Relaxed surfaces of Nb3C2 (R-3m)

Miller indices refer to the conventional cell with roughly a = 3.1 Å, c = 22.5 Å. A slab's termination, or an adsorbate's site, needn't be the most stable one. Unless it was free, the lattice is the bulk crystal's, which may come from another functional.

A (01-15) slab (12 C and 18 Nb atoms), relaxed in r2SCAN:
30
Lattice="3.1646 0 0 1.5823 8.7676 0 0 0 26.9901" pbc="T T F"
C 3.169 4.683 7.521
Nb 1.587 6.103 7.575
C 3.167 1.477 7.652
Nb 1.586 3.078 7.785
Nb 1.584 0.055 7.941
Nb 3.17 4.711 9.803
C 1.586 3.229 9.903
Nb 3.166 1.637 10.024
C 1.583 0.026 10.064
Nb 1.58 7.298 10.221
Nb 1.586 3.274 12.086
C 3.166 1.801 12.242
Nb 1.583 0.19 12.319
C 1.581 7.358 12.408
Nb 3.162 5.889 12.566
Nb 3.167 1.853 14.424
C 1.583 0.384 14.582
C 3.163 5.94 14.748
Nb 1.582 7.551 14.671
Nb 1.579 4.468 14.905
Nb 1.584 0.444 16.769
C 1.582 7.716 16.927
Nb 3.163 6.105 16.967
C 1.579 4.513 17.087
Nb 3.16 3.031 17.187
Nb 1.581 7.687 19.049
Nb 1.579 4.664 19.205
C 3.163 6.265 19.338
Nb 1.577 1.639 19.416
C 3.16 3.059 19.469

A (01-18) slab (12 C and 18 Nb atoms), relaxed in r2SCAN:
30
Lattice="3.1646 0 0 0 10.4603 0 0 0 25.4636" pbc="T T F"
Nb 0 3.633 7.517
C 1.582 5.044 7.523
Nb 0 6.628 7.984
C 1.582 8.23 8.053
Nb 0 9.633 8.401
Nb 1.582 1.612 9.323
C 0 3.13 9.524
Nb 1.582 4.707 9.847
C 0 6.295 10.076
Nb 1.582 7.769 10.296
Nb 0 10.189 11.29
C 1.582 1.21 11.453
Nb 0 2.789 11.733
C 1.582 4.374 12.04
Nb 0 5.85 12.209
Nb 1.582 8.299 13.255
C 0 9.774 13.423
Nb 1.582 0.899 13.73
C 0 2.478 14.011
Nb 1.582 3.959 14.173
Nb 0 6.38 15.168
C 1.582 7.853 15.388
Nb 0 9.441 15.617
C 1.582 0.558 15.94
Nb 0 2.075 16.14
Nb 1.582 4.515 17.062
C 0 5.918 17.41
Nb 1.582 7.52 17.479
Nb 1.582 0.055 17.946
C 0 9.104 17.94

A (0001) slab (4 C and 6 Nb atoms), relaxed in r2SCAN:
10
Lattice="3.1646 0 0 -1.5823 2.7406 0 0 0 27.265" pbc="T T F"
Nb 0 0 7.461
C 1.582 0.914 8.547
Nb 0 1.827 9.896
C 0 0 11.229
Nb 1.582 0.914 12.409
Nb 0 1.827 14.856
C 0 0 16.036
Nb 1.582 0.914 17.369
C 0 1.827 18.718
Nb 0 0 19.804

A (0 1 -1 11) slab (14 C and 21 Nb atoms), relaxed in r2SCAN:
35
Lattice="3.1646 0 0 1.5823 12.5294 0 0 0 26.4301" pbc="T T F"
Nb 3.165 3.09 7.522
C 1.582 4.462 7.76
Nb 3.165 5.941 8.472
C 1.582 7.507 8.779
Nb 1.582 0.781 9.069
Nb 3.165 8.822 9.343
C 3.165 2.184 9.423
Nb 1.582 3.717 9.987
C 3.165 5.254 10.476
Nb 1.582 11.092 10.653
Nb 1.582 6.682 10.925
C 1.582 0.002 11.034
Nb 3.165 1.527 11.573
C 1.582 3.045 12.116
Nb 3.165 8.912 12.282
Nb 3.165 4.483 12.51
C 1.582 10.354 12.676
Nb 3.165 11.871 13.215
C 3.165 0.858 13.754
Nb 1.582 6.73 13.92
Nb 1.582 2.301 14.148
C 3.165 8.167 14.314
Nb 1.582 9.685 14.857
C 3.165 11.21 15.396
Nb 3.165 4.53 15.505
Nb 3.165 0.121 15.777
C 1.582 5.958 15.954
Nb 3.165 7.496 16.443
C 1.582 9.029 17.007
Nb 1.582 2.391 17.087
Nb 3.165 10.431 17.361
C 3.165 3.705 17.651
Nb 1.582 5.271 17.958
C 3.165 6.75 18.67
Nb 1.582 8.122 18.908
